Relaxed surfaces of NdDyTe2 (R-3m)

Miller indices refer to the conventional cell with roughly a = 4.4 Å, c = 21.6 Å. A slab's termination, or an adsorbate's site, needn't be the most stable one. Unless it was free, the lattice is the bulk crystal's, which may come from another functional.

A (10-14) slab (5 Dy, 5 Nd and 10 Te atoms), relaxed in r2SCAN+rVV10:
20
Lattice="4.3721 0 0 0 8.8438 0 0 0 28.0609" pbc="T T F"
Te 0 4.643 7.378
Te 0 0.047 7.531
Nd 2.186 2.375 8.028
Dy 2.186 6.735 8.04
Nd 0 4.498 10.646
Dy 0 0.11 10.672
Te 2.186 6.804 10.956
Te 2.186 2.226 11.055
Te 0 0.122 13.989
Dy 2.186 2.26 14.03
Nd 2.186 6.682 14.03
Te 0 4.399 14.072
Te 2.186 2.295 17.006
Te 2.186 6.56 17.105
Nd 0 0.022 17.415
Dy 0 4.41 17.389
Nd 2.186 2.145 20.033
Dy 2.186 6.63 20.02
Te 0 4.474 20.53
Te 0 8.722 20.683
